Relaxed point defects in Cd2Ge2AsP3 (C2)

Each is one defect in a periodic cell, named by the atoms that it adds and removes. Nearby atoms may have rearranged, and its site needn't be the most stable one. Unless it was free, the lattice is the bulk crystal's, which may come from another functional.

One interstitial Ga atom (As6Cd12GaGe12P18, charge +3), loosely relaxed in r2SCAN:
49
Lattice="3.4772 -8.6948 5.157 3.4772 8.6948 5.157 -5.4028 0 10.3418" pbc="T T T"
P 1.166 -1.523 3.679
Cd -0.79 -0.073 4.486
As 3.427 1.329 5.116
As 3.482 7.074 5.185
Cd 1.394 -2.941 5.727
Cd 1.439 2.884 5.921
P -0.446 1.321 6.606
Ga 3.801 -2.944 7.02
Ge 4.055 -6.071 7.131
Ge 3.988 0.136 7.15
Ge 4.01 5.716 7.113
P 2.124 4.507 7.723
P 2.116 -7.161 7.759
P 2.195 -1.251 7.807
Ge 0.261 -5.887 8.363
Ge 0.15 -0.098 8.366
Ge 0.248 5.707 8.368
P 4.639 -4.382 8.735
P -1.456 4.192 8.841
P -1.56 -1.554 8.871
P 4.631 1.484 8.909
Cd -3.453 -0.016 9.633
Cd 2.659 2.94 9.643
Cd 2.619 -2.864 9.857
As 0.746 -4.578 10.335
As 0.792 1.209 10.301
As 0.738 7.007 10.347
Cd -1.153 -2.879 11.02
Cd 5 0.006 10.973
Cd -1.163 2.842 11.004
P -3.033 1.283 11.807
P 3.085 4.255 11.802
P 3.116 -1.465 11.868
Ge 1.289 -5.912 12.276
Ge 1.309 -0.064 12.292
Ge 1.315 5.704 12.295
P -0.625 -7.113 12.921
P -0.55 -1.308 12.922
P -0.553 4.458 12.887
Ge -2.503 -5.842 13.447
Ge -2.435 -0.119 13.566
Ge -2.326 5.731 13.595
P 1.919 1.42 13.989
Cd 0.196 -2.918 14.682
Cd 0.029 2.914 14.825
As -1.733 -4.655 15.503
Cd 2.355 0.045 16.084
P 0.388 4.326 16.93
P 0.274 -1.514 17.015

One interstitial Ga atom (As6Cd12GaGe12P18, charge +1), loosely relaxed in r2SCAN:
49
Lattice="3.4772 -8.6948 5.157 3.4772 8.6948 5.157 -5.4028 0 10.3418" pbc="T T T"
P 1.165 -1.512 3.693
P 1.044 4.24 3.779
Cd -0.768 -0.039 4.503
As 3.495 1.233 5.191
Cd 1.628 -2.888 5.8
Cd 1.531 2.849 5.878
P -0.396 1.353 6.617
Ge 4.008 -0.095 7.134
Ge 4.021 5.697 7.148
Ge 3.974 -5.879 7.172
P 2.128 -7.158 7.743
P 2.126 -1.322 7.742
P 2.126 4.483 7.741
Ge 0.279 -5.878 8.306
Ge 0.241 -0.092 8.342
Ge 0.231 5.701 8.33
P -1.511 -1.54 8.85
P -1.538 4.257 8.82
P 4.647 1.351 8.86
Cd 2.723 2.847 9.601
Cd 2.622 -2.891 9.681
Cd -3.322 0.185 9.923
As 0.706 -4.584 10.309
As 0.755 1.232 10.289
As 0.724 7.034 10.311
Cd -1.21 -2.906 11.027
Cd 5.023 -0.032 10.978
Cd -1.113 2.952 10.986
P 3.209 4.241 11.699
P 3.092 -1.51 11.783
P -3.014 1.514 11.976
Ge 1.298 -0.087 12.235
Ge 1.435 5.626 12.232
Ge 1.309 -5.907 12.259
P -0.576 -7.154 12.911
P -0.575 -1.305 12.911
P -0.577 4.523 12.913
Ga -0.573 7.378 12.912
Ge -2.461 -5.907 13.563
Ge -2.447 -0.084 13.583
Ge -2.587 5.63 13.591
P 1.869 1.51 13.842
Cd 0.056 -2.91 14.795
Cd -0.034 2.947 14.834
As -1.863 -4.584 15.515
As -1.876 7.037 15.514
Cd 2.163 0.187 15.9
P 0.359 -1.541 16.969
P 0.388 4.255 16.999

One interstitial Ga atom (As6Cd12GaGe12P18, charge -1), loosely relaxed in r2SCAN:
49
Lattice="3.4772 -8.6948 5.157 3.4772 8.6948 5.157 -5.4028 0 10.3418" pbc="T T T"
Ge 0.632 1.966 3.198
P 1.156 -1.52 3.704
P 1.337 4.402 3.678
Cd -0.925 -0.085 4.475
As 3.271 -4.777 5.261
Cd 1.569 -2.88 5.799
Cd 1.62 2.922 5.863
P -0.35 1.379 6.593
P -0.362 -4.364 6.673
Ge 4.041 -0.056 7.113
Ge 4.053 5.752 7.124
P 1.936 -7.204 7.632
P 2.172 -1.31 7.726
P 2.16 4.527 7.756
Ge 0.206 -5.921 8.344
Ge 0.299 -0.059 8.331
Ge 0.246 5.742 8.308
P 4.662 1.459 8.766
P -1.491 -1.451 8.85
Cd 2.765 -2.951 9.599
Cd -3.335 0.128 9.662
Cd 2.783 2.96 9.692
As 0.816 -4.586 10.28
As 0.835 1.242 10.317
As 0.689 6.994 10.352
Cd 4.962 -0.019 10.826
Cd -1.112 -2.905 10.937
Cd -0.96 3.02 10.914
P 3.089 -1.513 11.732
P -3.115 1.305 11.92
Ge 1.362 -5.873 12.265
Ge 1.321 -0.1 12.289
Ge 1.343 5.734 12.332
P -0.539 -7.072 12.885
P -0.525 -1.388 12.9
P -0.534 4.561 12.93
Ge -2.412 -5.79 13.475
Ge -2.384 -0.163 13.545
Ge -2.353 5.915 13.596
P 1.932 -4.354 13.947
P 1.875 1.405 13.994
Cd -0.032 2.919 14.797
Cd -0.214 -2.982 14.854
As -1.884 1.206 15.483
As -1.797 7.192 15.559
Cd 2.288 0.065 16.124
Ga 0.03 -4.903 16.88
P 0.409 -1.459 16.927
P 0.411 4.323 16.892

One interstitial Ga atom (As6Cd12GaGe12P18, atomic moments summing to 0.6 μB), relaxed in r2SCAN:
49
Lattice="3.4772 -8.6948 5.157 3.4772 8.6948 5.157 -5.4028 0 10.3418" pbc="T T T"
P 1.186 -1.504 3.701
Cd -0.761 -0.062 4.549
Cd 1.798 -2.833 5.796
Cd 1.51 2.863 5.869
P -0.018 -4.488 6.501
P -0.421 1.389 6.634
Ge 4.033 -0.049 7.114
Ge 4.006 5.711 7.147
Ge 3.936 -5.924 7.183
P 2.129 -7.249 7.741
P 2.124 -1.238 7.741
P 2.125 4.481 7.744
Ge 0.32 -5.921 8.295
Ge 0.244 5.718 8.33
Ge 0.214 -0.047 8.363
P -1.509 -1.554 8.78
P 4.674 1.389 8.842
P -1.527 4.286 8.826
P 4.27 -4.49 8.978
Cd 2.745 2.86 9.614
Cd 2.451 -2.836 9.682
Cd -3.398 0.148 9.855
As 0.616 -4.594 10.306
As 0.744 1.288 10.313
As 0.775 6.973 10.346
Cd 5.017 -0.055 10.931
Cd -1.263 -2.836 10.997
Cd -1.134 3.01 11.034
P 3.071 -1.502 11.772
P -3.034 1.495 11.933
Ge 1.296 -0.058 12.245
Ge 1.588 5.455 12.196
Ge 1.283 -5.86 12.264
P -0.575 -7.129 12.911
P -0.572 -1.292 12.912
P -0.581 4.626 12.917
Ga -0.577 7.146 12.915
Ge -2.433 -5.86 13.557
Ge -2.444 -0.058 13.574
Ge -2.746 5.462 13.626
P 1.89 1.496 13.884
Cd 0.11 -2.843 14.823
Cd -0.013 3.005 14.791
As -1.772 -4.594 15.518
As -1.896 1.289 15.509
As -1.929 6.974 15.479
Cd 2.242 0.151 15.967
P 0.354 -1.553 17.036
P 0.381 4.285 16.995

One interstitial Ga atom (As6Cd12GaGe12P18, charge +2, atomic moments summing to 0.6 μB), relaxed in r2SCAN:
49
Lattice="3.4772 -8.6948 5.157 3.4772 8.6948 5.157 -5.4028 0 10.3418" pbc="T T T"
P 1.197 4.274 3.647
P 1.159 -1.505 3.664
Cd -0.778 -0.039 4.499
As 3.447 1.306 5.115
As 3.488 7.065 5.196
Cd 1.366 -2.918 5.728
Cd 1.482 2.875 5.911
P -0.426 1.351 6.623
Ga 3.848 -2.944 7.042
Ge 4.029 -6.019 7.113
Ge 3.981 0.07 7.127
Ge 4.018 5.703 7.121
P 2.128 -1.282 7.745
P 2.129 4.493 7.738
P 2.114 -7.151 7.755
Ge 0.252 -5.886 8.358
Ge 0.178 -0.056 8.391
Ge 0.245 5.704 8.362
P -1.495 4.228 8.848
P -1.543 -1.532 8.874
P 4.629 1.439 8.874
Cd -3.448 -0.016 9.641
Cd 2.678 2.908 9.648
Cd 2.632 -2.882 9.8
As 0.738 -4.577 10.332
As 0.763 1.245 10.342
As 0.771 7.002 10.333
Cd -1.165 -2.881 11.017
Cd 4.997 0.004 10.97
Cd -1.179 2.889 11.015
P 3.106 -1.483 11.839
P -3.052 1.326 11.79
P 3.067 4.254 11.798
Ge 1.296 -5.9 12.278
Ge 1.306 -0.071 12.296
Ge 1.325 5.716 12.303
P -0.582 -7.136 12.898
P -0.561 -1.311 12.926
P -0.536 4.471 12.909
Ge -2.473 -5.897 13.439
Ge -2.446 -0.097 13.54
Ge -2.328 5.727 13.599
P 1.934 1.398 14.002
Cd 0.117 -2.927 14.741
Cd 0.043 2.898 14.823
As -1.893 -4.626 15.487
Cd 2.378 0.022 16.094
P 0.394 4.298 16.934
P 0.368 -1.485 17.011
